Relaxed structures from a DFT study of Rh(CH2CHCH2)2(CH2CHCH) adsorbed on Si-terminated MnP-type RhSi(011) (axes b < a < c)

They can include metastable forms and reference structures, such as a clean host or a free molecule. Learned potentials proposed many of the starting structures, and made any amorphous part.

A slab (C9H14Rh49Si48), relaxed in rev-vdW-DF2 with the first 48 atoms held:
120
Lattice="13.2151 0 0 -5.5688 11.9845 0 0 0 25" pbc="T T F"
Si 12.645 1.027 6
Si 5.431 1.414 6
Si 7.949 4.023 6
Si 0.735 4.41 6
Si 3.253 7.019 6
Si 9.255 7.406 6
Si -1.443 10.016 6
Si 4.559 10.403 6
Rh 10.353 0.718 6.726
Rh 1.421 2.201 6.726
Rh 5.657 3.714 6.726
Rh 9.94 5.197 6.726
Rh 0.961 6.71 6.726
Rh 5.244 8.194 6.726
Rh -3.735 9.707 6.726
Rh 0.548 11.19 6.726
Rh 3.475 0.243 6.992
Rh 7.711 1.756 6.992
Rh -1.221 3.239 6.992
Rh 3.015 4.752 6.992
Rh 7.298 6.235 6.992
Rh -1.681 7.748 6.992
Rh 2.602 9.231 6.992
Rh 6.838 10.744 6.992
Si 3.701 2.543 7.718
Si 9.702 2.93 7.718
Si -0.995 5.539 7.718
Si 5.006 5.926 7.718
Si 7.524 8.535 7.718
Si 0.31 8.922 7.718
Si 2.828 11.531 7.718
Si -4.386 11.918 7.718
Si 0.161 2.173 8.795
Si 6.162 2.559 8.795
Si 8.68 5.169 8.795
Si 1.466 5.556 8.795
Si 3.984 8.165 8.795
Si -3.23 8.552 8.795
Si -0.712 11.161 8.795
Si 5.289 11.548 8.795
Rh 6.848 0.35 9.521
Rh 11.084 1.863 9.521
Rh 2.152 3.346 9.521
Rh 6.388 4.859 9.521
Rh -2.544 6.343 9.521
Rh 1.692 7.856 9.521
Rh 5.975 9.339 9.521
Rh -3.004 10.852 9.521
Rh 4.235 1.398 9.729
Rh -0.461 4.398 9.702
Rh 3.744 5.919 9.737
Rh 8.052 7.383 9.725
Rh -0.956 8.908 9.723
Rh 3.359 10.396 9.742
Rh 7.564 11.907 9.731
Rh 8.444 2.936 9.771
Si 1.936 1.077 10.461
Si 4.421 3.699 10.472
Si 10.465 4.097 10.453
Si -0.275 6.698 10.49
Si 5.75 7.081 10.467
Si 8.251 9.69 10.47
Si 1.076 10.076 10.479
Si 9.104 0.709 10.569
Si 0.919 3.447 11.642
Si 6.967 3.72 11.63
Si 5.697 0.403 11.71
Si 11.658 0.772 11.662
Si 9.486 6.383 11.698
Si 2.295 6.793 11.681
Si 4.706 9.472 11.675
Si -2.4 9.734 11.652
Rh -1.377 3.172 12.141
Rh 3.319 0.145 12.224
Rh 3.009 4.563 12.247
Rh 7.125 6.134 12.213
Rh 6.837 10.551 12.245
Rh 7.71 1.541 12.343
Rh -1.689 7.526 12.255
Rh 2.41 9.152 12.271
Rh 9.145 4.088 12.445
Rh -0.2 10.103 12.41
Rh 0.7 1.144 12.467
Rh 5.001 2.603 12.49
Rh 0.316 5.607 12.479
Rh 4.532 7.149 12.491
Rh 8.833 8.594 12.482
Rh 4.112 11.608 12.582
Si 2.697 2.314 13.015
Si 5.227 4.924 13.023
Si 6.531 8.317 13.001
Si -4.145 10.919 13.023
Si 0.519 7.921 13.086
Si 10.085 2 13.17
Si -1.956 5.254 13.269
Si 1.786 11.294 13.376
H 7.388 3.538 14.714
H 5.297 11.198 14.711
C 8.485 3.417 14.773
C 9.142 4.652 14.765
H 8.482 5.533 14.768
H 6.127 1.544 14.935
Rh 8.966 1.438 15.008
C 10.584 4.985 15.044
H 0.012 11.048 15.142
C 1.06 11.402 15.165
H 11.68 1.597 15.517
H 11.132 4.133 15.471
C 4.498 11.303 15.456
C 6.703 0.854 15.569
H -2.532 5.859 15.703
H 3.929 10.395 15.664
H 1.623 10.743 15.845
C 10.812 1.566 16.181
C 10.164 0.323 16.435
C 7.261 1.359 16.715
H 10.811 2.316 16.974
H 7.117 2.403 16.994
H 9.642 0.184 17.384
H 7.644 0.695 17.49

A slab (C9H14Rh49Si48), relaxed in rev-vdW-DF2 with the first 48 atoms held:
120
Lattice="13.2151 0 0 -5.5688 11.9845 0 0 0 25" pbc="T T F"
Si 12.645 1.027 6
Si 5.431 1.414 6
Si 7.949 4.023 6
Si 0.735 4.41 6
Si 3.253 7.019 6
Si 9.255 7.406 6
Si -1.443 10.016 6
Si 4.559 10.403 6
Rh 10.353 0.718 6.726
Rh 1.421 2.201 6.726
Rh 5.657 3.714 6.726
Rh 9.94 5.197 6.726
Rh 0.961 6.71 6.726
Rh 5.244 8.194 6.726
Rh -3.735 9.707 6.726
Rh 0.548 11.19 6.726
Rh 3.475 0.243 6.992
Rh 7.711 1.756 6.992
Rh -1.221 3.239 6.992
Rh 3.015 4.752 6.992
Rh 7.298 6.235 6.992
Rh -1.681 7.748 6.992
Rh 2.602 9.231 6.992
Rh 6.838 10.744 6.992
Si 3.701 2.543 7.718
Si 9.702 2.93 7.718
Si -0.995 5.539 7.718
Si 5.006 5.926 7.718
Si 7.524 8.535 7.718
Si 0.31 8.922 7.718
Si 2.828 11.531 7.718
Si -4.386 11.918 7.718
Si 0.161 2.173 8.795
Si 6.162 2.559 8.795
Si 8.68 5.169 8.795
Si 1.466 5.556 8.795
Si 3.984 8.165 8.795
Si -3.23 8.552 8.795
Si -0.712 11.161 8.795
Si 5.289 11.548 8.795
Rh 6.848 0.35 9.521
Rh 11.084 1.863 9.521
Rh 2.152 3.346 9.521
Rh 6.388 4.859 9.521
Rh -2.544 6.343 9.521
Rh 1.692 7.856 9.521
Rh 5.975 9.339 9.521
Rh -3.004 10.852 9.521
Rh 4.23 1.399 9.73
Rh 8.438 2.925 9.732
Rh -0.462 4.392 9.729
Rh 3.751 5.932 9.73
Rh 8.052 7.389 9.711
Rh -0.952 8.914 9.731
Rh 3.357 10.381 9.727
Rh 7.565 11.907 9.722
Si 9.12 0.708 10.471
Si 1.942 1.089 10.478
Si 4.42 3.708 10.518
Si 10.457 4.073 10.463
Si -0.267 6.697 10.465
Si 5.75 7.094 10.496
Si 8.241 9.695 10.48
Si 1.061 10.074 10.473
Si 9.419 6.439 11.647
Si 2.305 6.755 11.64
Si 5.597 0.48 11.675
Si 11.703 0.757 11.656
Si 0.986 3.398 11.719
Si 6.946 3.81 11.7
Si 4.797 9.375 11.713
Si -2.387 9.784 11.674
Rh 3.299 0.162 12.24
Rh 7.706 1.58 12.249
Rh -1.373 3.145 12.234
Rh 3.007 4.55 12.227
Rh 7.119 6.163 12.184
Rh -1.681 7.555 12.236
Rh 2.439 9.14 12.241
Rh 6.846 10.538 12.247
Rh 0.699 1.129 12.442
Rh 4.999 2.635 12.524
Rh 9.222 4.144 12.468
Rh 0.321 5.608 12.476
Rh 4.482 7.1 12.519
Rh 8.85 8.606 12.464
Rh -0.156 10.148 12.492
Rh 4.142 11.598 12.476
Si 9.943 1.931 13.012
Si -1.987 5.316 13.007
Si 0.543 7.923 13.023
Si 1.842 11.329 13.013
Si -4.161 10.919 13.075
Si 2.712 2.309 13.31
Si 5.236 4.974 13.316
Si 6.598 8.278 13.275
H 7.456 3.789 14.641
H 3.082 6.231 14.747
C 4.178 6.274 14.798
C 4.639 7.598 14.856
H 3.865 8.375 14.916
H 2.138 4.61 15.048
C 6.035 8.081 15.095
C 2.409 2.459 15.207
H 1.346 2.191 15.369
H 5.873 1.912 15.469
C 7.107 4.347 15.517
Rh 4.958 4.434 15.539
H 6.667 7.328 15.587
H 3.022 1.716 15.742
C 2.642 3.857 15.668
H 7.661 5.271 15.701
H 6.062 9.024 15.658
C 5.761 2.504 16.382
C 6.592 3.606 16.629
C 3.157 4.28 16.876
H 5.248 2.018 17.213
H 3 5.31 17.206
H 3.44 3.559 17.646
H 6.658 4.016 17.642

A slab (C9H14Rh49Si48), relaxed in rev-vdW-DF2 with the first 48 atoms held:
120
Lattice="13.2151 0 0 -5.5688 11.9845 0 0 0 25" pbc="T T F"
Si 12.645 1.027 6
Si 5.431 1.414 6
Si 7.949 4.023 6
Si 0.735 4.41 6
Si 3.253 7.019 6
Si 9.255 7.406 6
Si -1.443 10.016 6
Si 4.559 10.403 6
Rh 10.353 0.718 6.726
Rh 1.421 2.201 6.726
Rh 5.657 3.714 6.726
Rh 9.94 5.197 6.726
Rh 0.961 6.71 6.726
Rh 5.244 8.194 6.726
Rh -3.735 9.707 6.726
Rh 0.548 11.19 6.726
Rh 3.475 0.243 6.992
Rh 7.711 1.756 6.992
Rh -1.221 3.239 6.992
Rh 3.015 4.752 6.992
Rh 7.298 6.235 6.992
Rh -1.681 7.748 6.992
Rh 2.602 9.231 6.992
Rh 6.838 10.744 6.992
Si 3.701 2.543 7.718
Si 9.702 2.93 7.718
Si -0.995 5.539 7.718
Si 5.006 5.926 7.718
Si 7.524 8.535 7.718
Si 0.31 8.922 7.718
Si 2.828 11.531 7.718
Si -4.386 11.918 7.718
Si 0.161 2.173 8.795
Si 6.162 2.559 8.795
Si 8.68 5.169 8.795
Si 1.466 5.556 8.795
Si 3.984 8.165 8.795
Si -3.23 8.552 8.795
Si -0.712 11.161 8.795
Si 5.289 11.548 8.795
Rh 6.848 0.35 9.521
Rh 11.084 1.863 9.521
Rh 2.152 3.346 9.521
Rh 6.388 4.859 9.521
Rh -2.544 6.343 9.521
Rh 1.692 7.856 9.521
Rh 5.975 9.339 9.521
Rh -3.004 10.852 9.521
Rh 8.43 2.938 9.7
Rh -0.465 4.386 9.716
Rh 3.737 5.929 9.72
Rh 8.056 7.384 9.717
Rh -0.948 8.914 9.731
Rh 3.349 10.374 9.726
Rh 7.567 11.913 9.73
Rh 4.248 1.429 9.785
Si 9.129 0.73 10.447
Si 4.422 3.745 10.448
Si 1.928 1.079 10.484
Si 10.481 4.078 10.456
Si -0.276 6.691 10.495
Si 5.767 7.065 10.459
Si 8.25 9.691 10.466
Si 1.065 10.056 10.511
Si 5.645 0.364 11.682
Si 11.645 0.8 11.71
Si 0.88 3.433 11.673
Si 6.922 3.795 11.679
Si 9.474 6.356 11.701
Si 2.259 6.741 11.687
Si 4.715 9.389 11.665
Si -2.374 9.744 11.674
Rh 7.662 1.547 12.153
Rh -1.429 3.133 12.222
Rh 3.026 4.519 12.203
Rh 7.134 6.133 12.202
Rh -1.694 7.539 12.235
Rh 6.813 10.533 12.218
Rh 3.301 0.129 12.256
Rh 2.408 9.113 12.262
Rh 9.166 4.064 12.367
Rh 4.506 7.099 12.43
Rh 4.105 11.554 12.357
Rh 0.697 1.141 12.496
Rh 5.03 2.519 12.517
Rh 0.264 5.581 12.499
Rh 8.825 8.585 12.462
Rh -0.148 10.136 12.517
Si 2.701 2.32 13.043
Si 6.519 8.271 13.025
Si -4.171 10.892 13.007
Si 0.502 7.891 13.089
Si 9.921 1.879 13.32
Si 5.215 4.941 13.263
Si -2.078 5.241 13.308
Si 1.896 11.329 13.297
C 5.863 2.289 14.411
Rh 7.954 2.942 14.556
H 5.757 1.253 14.733
H 4.678 11.886 14.933
C 9.914 0.951 15.061
C 5.443 4.679 15.137
C 10.41 5.367 15.091
H 9.692 6.205 15.059
C 2.076 11.794 15.169
C 5.923 3.279 15.405
C 8.467 1.063 15.479
C 9.774 4.118 15.634
H 4.437 4.8 15.59
H 6.076 5.469 15.572
H 2.598 10.928 15.625
H 1.082 11.82 15.646
H 10.616 1.431 15.757
H 10.493 3.317 15.818
H -1.986 5.66 15.777
C 8.562 4.063 16.332
H 7.973 4.981 16.422
H 8.339 1.342 16.537
H 5.892 2.945 16.453
H 8.441 3.358 17.159
